Relaxed structures: SrZrSbAsO8

In SrZrSbAsO8, every As atom was replaced by P or Bi. Each began in the structure of SrZrSbAsO8, and the atoms and the lattice relaxed within its symmetry.

SrZrSbAsO8 (Cm), relaxed in PBEsol (GPAW):
{"group": "Cm", "cell": {"a": 8.504, "b": 5.799, "c": 7.55, "beta": 91.65}, "sites": [["As", "2a", 0.1305, 0.5, 0.2695], ["O", "2a", 0.2032, 0.5, 0.0656], ["O", "2a", 0.2378, 0, 0.5251], ["O", "2a", 0.2644, 0.5, 0.443], ["O", "2a", 0.285, 0, 0.953], ["O", "4b", 0.0175, 0.2537, 0.2962], ["O", "4b", 0.49, 0.2691, 0.7093], ["Sb", "2a", 0.3659, 0, 0.73], ["Sr", "2a", 0.4977, 0.5, 0.0066], ["Zr", "2a", 0.0006, 0, 0.496]]}

SrZrSbAsO8 (Cm), relaxed in r2SCAN (our DFT code):
{"group": "Cm", "cell": {"a": 8.479, "b": 5.807, "c": 7.59, "beta": 91.92}, "sites": [["As", "2a", 0.1286, 0.5, 0.2699], ["O", "2a", 0.2004, 0.5, 0.0701], ["O", "2a", 0.2392, 0, 0.5257], ["O", "2a", 0.2621, 0.5, 0.4398], ["O", "2a", 0.2874, 0, 0.9522], ["O", "4b", 0.0177, 0.2567, 0.2962], ["O", "4b", 0.4909, 0.2689, 0.7089], ["Sb", "2a", 0.3676, 0, 0.7301], ["Sr", "2a", 0.4971, 0.5, 0.007], ["Zr", "2a", 0.0004, 0, 0.4949]]}

SrZrSbPO8 (Cm), relaxed in PBEsol (GPAW):
{"group": "Cm", "cell": {"a": 8.428, "b": 5.667, "c": 7.524, "beta": 91.14}, "sites": [["O", "2a", 0.1922, 0.5, 0.0791], ["O", "2a", 0.2389, 0, 0.522], ["O", "2a", 0.2688, 0.5, 0.4119], ["O", "2a", 0.28, 0, 0.956], ["O", "4b", 0.0296, 0.272, 0.3023], ["O", "4b", 0.4883, 0.2722, 0.7109], ["P", "2a", 0.1324, 0.5, 0.2685], ["Sb", "2a", 0.361, 0, 0.7312], ["Sr", "2a", 0.4905, 0.5, 0.0127], ["Zr", "2a", 0.0003, 0, 0.4921]]}

SrZrSbPO8 (Cm), relaxed in r2SCAN (our DFT code):
{"group": "Cm", "cell": {"a": 8.408, "b": 5.676, "c": 7.568, "beta": 91.43}, "sites": [["O", "2a", 0.1901, 0.5, 0.083], ["O", "2a", 0.2401, 0, 0.5227], ["O", "2a", 0.266, 0.5, 0.4112], ["O", "2a", 0.2827, 0, 0.955], ["O", "4b", 0.029, 0.2742, 0.3017], ["O", "4b", 0.4896, 0.2716, 0.7101], ["P", "2a", 0.1307, 0.5, 0.2692], ["Sb", "2a", 0.3627, 0, 0.7312], ["Sr", "2a", 0.4905, 0.5, 0.013], ["Zr", "2a", 0.0002, 0, 0.491]]}

SrZrBiSbO8 (started in Cm), relaxed in PBEsol (GPAW):
{"group": "Cmm2", "cell": {"a": 6.875, "b": 7.245, "c": 6.653}, "sites": [["Bi", "2a", 0, 0, 0.2515], ["O", "4d", 0.2042, 0.5, 0.2838], ["O", "4d", 0.2164, 0.5, 0.7165], ["O", "4e", 0, 0.1727, 0.9849], ["O", "4e", 0, 0.1938, 0.513], ["Sb", "2a", 0, 0, 0.7445], ["Sr", "2b", 0, 0.5, 0.9983], ["Zr", "2b", 0, 0.5, 0.5093]]}

SrZrBiSbO8 (started in Cm), relaxed in r2SCAN (our DFT code):
{"group": "Cmm2", "cell": {"a": 6.887, "b": 7.26, "c": 6.665}, "sites": [["Bi", "2b", 0, 0.5, 0.2509], ["O", "4d", 0.2058, 0, 0.2831], ["O", "4d", 0.2174, 0, 0.7174], ["O", "4e", 0, 0.3074, 0.5131], ["O", "4e", 0, 0.3281, 0.9847], ["Sb", "2b", 0, 0.5, 0.7443], ["Sr", "2a", 0, 0, 0.9984], ["Zr", "2a", 0, 0, 0.5098]]}

SrZrSbPO8 (Cm), held on the lattice of SrZrSbAsO8, relaxed in HSE06 (our DFT code):
{"group": "Cm", "cell": {"a": 8.663, "b": 5.793, "c": 7.617, "beta": 90.77}, "sites": [["O", "2a", 0.1938, 0.5, 0.087], ["O", "2a", 0.2309, 0, 0.5303], ["O", "2a", 0.2716, 0, 0.9441], ["O", "2a", 0.2768, 0.5, 0.4053], ["O", "4b", 0.0406, 0.2784, 0.3101], ["O", "4b", 0.4774, 0.2712, 0.7058], ["P", "2a", 0.139, 0.5, 0.2737], ["Sb", "2a", 0.3593, 0, 0.7267], ["Sr", "2a", 0.4909, 0.5, 0.0101], ["Zr", "2a", 0.0018, 0, 0.491]]}

SrZrSbPO8 (Cm), held on the lattice of SrZrSbAsO8, relaxed in PBEsol (GPAW):
{"group": "Cm", "cell": {"a": 8.503, "b": 5.799, "c": 7.55, "beta": 91.65}, "sites": [["O", "2a", 0.1898, 0.5, 0.0816], ["O", "2a", 0.2369, 0, 0.5237], ["O", "2a", 0.2718, 0.5, 0.4108], ["O", "2a", 0.2783, 0, 0.9498], ["O", "4b", 0.032, 0.275, 0.3064], ["O", "4b", 0.4849, 0.273, 0.7092], ["P", "2a", 0.1323, 0.5, 0.2709], ["Sb", "2a", 0.3641, 0, 0.7289], ["Sr", "2a", 0.4915, 0.5, 0.011], ["Zr", "2a", 0.0013, 0, 0.4919]]}

SrZrSbPO8 (Cm), held on the lattice of SrZrSbAsO8, relaxed in r2SCAN (our DFT code):
{"group": "Cm", "cell": {"a": 8.479, "b": 5.807, "c": 7.59, "beta": 91.92}, "sites": [["O", "2a", 0.1878, 0.5, 0.0853], ["O", "2a", 0.2382, 0, 0.5242], ["O", "2a", 0.2688, 0.5, 0.4104], ["O", "2a", 0.281, 0, 0.9489], ["O", "4b", 0.0312, 0.2773, 0.3056], ["O", "4b", 0.4864, 0.2723, 0.7085], ["P", "2a", 0.1306, 0.5, 0.2715], ["Sb", "2a", 0.366, 0, 0.7289], ["Sr", "2a", 0.4916, 0.5, 0.0116], ["Zr", "2a", 0.0011, 0, 0.4911]]}
